Relaxed crystal structures

Rb2MoO4 (P-421c), relaxed in r2SCAN:
{"group": "P-42_1c", "cell": {"a": 6.655, "c": 8.33}, "sites": [["Rb", "4d", 0, 0.5, 0.161], ["Mo", "2a", 0, 0, 0], ["O", "8e", 0.1932, 0.1069, 0.1187]]}
